Relaxed structures: F-43m AlSb(110) on F-43m YNiSb(110)

1 cell of AlSb(110) on 1 of YNiSb(110), with [1-10] along [1-10]; the film is strained by +2.4% and +2.4% in the plane and −1.4% along its normal. The learned potential PET-MAD placed the film on the substrate, for up to three pairs of terminations. DFT then relaxed up to 6 Å on each side of the interface, with the rest of the substrate held and the rest of the film rigid, and the same atoms of each slab alone.

The strained slab of F-43m AlSb(110) alone (11 Al and 11 Sb atoms), relaxed in r2SCAN+rVV10:
22
Lattice="4.4633 0 0 0 6.312 0 0 0 35.84" pbc="T T F"
Sb 2.212 0.018 6.981
Al 4.444 1.267 7.742
Al 2.222 4.909 9.248
Sb 4.452 3.367 9.347
Sb 2.22 0.156 11.461
Al 4.452 1.708 11.48
Sb 4.445 3.327 13.618
Al 2.216 4.875 13.617
Sb 2.214 0.171 15.767
Al 4.447 1.719 15.767
Sb 4.445 3.327 17.917
Al 2.216 4.875 17.917
Sb 2.214 0.171 20.067
Al 4.447 1.719 20.066
Sb 4.445 3.327 22.216
Al 2.216 4.875 22.216
Sb 2.219 0.155 24.375
Al 4.451 1.71 24.357
Sb 4.451 3.37 26.491
Al 2.221 4.912 26.59
Al 4.446 1.271 28.096
Sb 2.214 0.024 28.859
